Relaxed structures: Fm-3m Co2MnSi(110) on P21/m PbTi3O7(100)

2 cells of Co2MnSi(110) on 1 of PbTi3O7(100), with [1-10] along [010]; the film is strained by −3.4% and −3.8% in the plane and +4.0% along its normal. The learned potential PET-MAD placed the film on the substrate, for up to three pairs of terminations. DFT then relaxed up to 6 Å on each side of the interface, with the rest of the substrate held and the rest of the film rigid, and the same atoms of each slab alone.

The interface (24 Co, 12 Mn, 42 O, 6 Pb, 12 Si and 18 Ti atoms), relaxed in r2SCAN+rVV10:
114
Lattice="3.8079 0 0 0 10.7219 0 0 0 44.8" pbc="T T F"
Pb 2.676 4.617 6.679
O 1.058 6.358 7.024
O 0.904 3.631 7.68
O 0.967 9.135 8.117
O 2.85 0.628 8.243
Ti 2.87 9.646 8.485
Ti 0.983 7.157 8.572
O 2.878 7.548 8.938
Ti 0.921 3.531 9.505
O 2.834 3.2 9.649
O 0.952 5.494 9.563
O 0.935 1.581 10
Ti 2.84 1.295 10.141
O 2.861 9.925 10.324
O 0.963 7.807 10.871
Ti 2.865 8.136 11.186
O 0.942 3.971 11.53
Ti 0.963 5.779 11.503
O 2.862 6.202 11.52
O 2.846 1.447 12.002
O 2.856 8.655 12.863
Pb 0.952 0.259 13.105
Pb 2.856 3.487 13.196
O 0.952 5.813 13.439
O 0.952 2.308 14.235
O 0.952 8.257 14.821
Ti 2.856 8.668 14.801
O 2.856 10.488 14.776
Ti 0.952 6.254 15.153
O 2.856 6.673 15.475
O 0.952 4.526 15.976
Ti 0.952 2.537 16.075
O 2.856 2.223 16.239
O 0.952 0.587 16.581
Ti 2.856 0.273 16.744
O 2.856 9.005 16.843
O 0.952 6.858 17.344
Ti 2.856 7.278 17.666
O 0.952 3.043 18.043
Ti 0.952 4.864 18.018
O 2.856 5.274 17.998
O 2.856 0.502 18.584
O 2.856 7.719 19.38
Pb 0.952 10.045 19.623
Pb 2.856 2.55 19.714
O 0.952 4.876 19.957
O 0.953 1.389 20.774
O 0.952 7.318 21.322
Ti 2.856 7.758 21.334
O 2.857 9.553 21.269
Ti 0.952 5.379 21.641
O 2.857 5.712 21.987
O 0.953 3.604 22.512
Ti 0.953 1.561 22.624
O 2.857 1.29 22.749
O 0.953 10.376 23.069
O 2.857 8.043 23.307
Ti 2.857 10.092 23.267
O 0.953 5.946 23.862
Ti 2.858 6.321 24.2
Ti 0.953 3.846 24.378
O 0.953 2.146 24.579
O 2.857 4.36 24.658
O 2.858 10.132 25.05
Pb 0.955 8.851 25.659
O 2.858 6.889 25.891
Mn 2.861 7.014 27.779
Mn 2.862 1.624 27.894
Co 0.958 3.056 28.204
Si 2.862 4.325 28.197
Co 0.958 5.618 28.223
Co 0.958 0.222 28.271
Co 0.958 8.419 28.286
Si 2.861 9.674 28.301
Si 0.958 1.66 30.132
Co 2.862 5.706 30.142
Si 0.958 7.001 30.142
Co 2.862 0.345 30.189
Co 2.862 2.963 30.15
Mn 0.958 4.335 30.179
Co 2.862 8.305 30.173
Mn 0.958 9.694 30.246
Co 0.958 0.308 32.201
Mn 2.863 1.661 32.19
Co 0.959 3.007 32.18
Si 2.863 4.331 32.156
Co 0.959 5.661 32.185
Mn 2.863 7.003 32.189
Co 0.958 8.351 32.203
Si 2.862 9.693 32.178
Co 2.861 0.312 34.199
Si 0.957 1.652 34.199
Co 2.861 2.993 34.199
Mn 0.957 4.333 34.199
Co 2.861 5.673 34.199
Si 0.957 7.013 34.199
Co 2.861 8.353 34.199
Mn 0.957 9.694 34.199
Co 0.957 0.312 36.247
Mn 2.861 1.652 36.247
Co 0.957 2.993 36.247
Si 2.861 4.333 36.247
Co 0.957 5.673 36.247
Mn 2.861 7.013 36.247
Co 0.957 8.353 36.247
Si 2.861 9.694 36.247
Co 2.861 0.312 38.295
Si 0.957 1.652 38.295
Co 2.861 2.993 38.295
Mn 0.957 4.333 38.295
Co 2.861 5.673 38.295
Si 0.957 7.013 38.295
Co 2.861 8.353 38.295
Mn 0.957 9.694 38.295

The strained slab of Fm-3m Co2MnSi(110) alone (24 Co, 12 Mn and 12 Si atoms), relaxed in r2SCAN+rVV10:
48
Lattice="3.8079 0 0 0 10.7219 0 0 0 24" pbc="T T F"
Mn 2.855 1.66 6.821
Mn 2.855 7.021 6.821
Co 0.951 0.251 7.041
Co 0.951 3.07 7.041
Si 2.855 4.341 7.042
Co 0.951 5.612 7.041
Co 0.951 8.431 7.041
Si 2.855 9.702 7.042
Co 2.855 0.347 8.998
Si 0.951 1.66 8.961
Co 2.855 2.973 8.998
Mn 0.951 4.341 9.029
Co 2.855 5.708 8.998
Si 0.951 7.021 8.961
Co 2.855 8.334 8.998
Mn 0.951 9.702 9.029
Co 0.951 0.312 11.019
Mn 2.855 1.66 11.014
Co 0.951 3.009 11.019
Si 2.855 4.341 10.999
Co 0.951 5.673 11.019
Mn 2.855 7.021 11.014
Co 0.951 8.37 11.019
Si 2.855 9.702 10.999
Co 2.855 0.32 13.024
Si 0.951 1.66 13.024
Co 2.855 3.001 13.024
Mn 0.951 4.341 13.024
Co 2.855 5.681 13.024
Si 0.951 7.021 13.024
Co 2.855 8.361 13.024
Mn 0.951 9.702 13.024
Co 0.951 0.32 15.072
Mn 2.855 1.66 15.072
Co 0.951 3.001 15.072
Si 2.855 4.341 15.072
Co 0.951 5.681 15.072
Mn 2.855 7.021 15.072
Co 0.951 8.361 15.072
Si 2.855 9.702 15.072
Co 2.855 0.32 17.12
Si 0.951 1.66 17.12
Co 2.855 3.001 17.12
Mn 0.951 4.341 17.12
Co 2.855 5.681 17.12
Si 0.951 7.021 17.12
Co 2.855 8.361 17.12
Mn 0.951 9.702 17.12
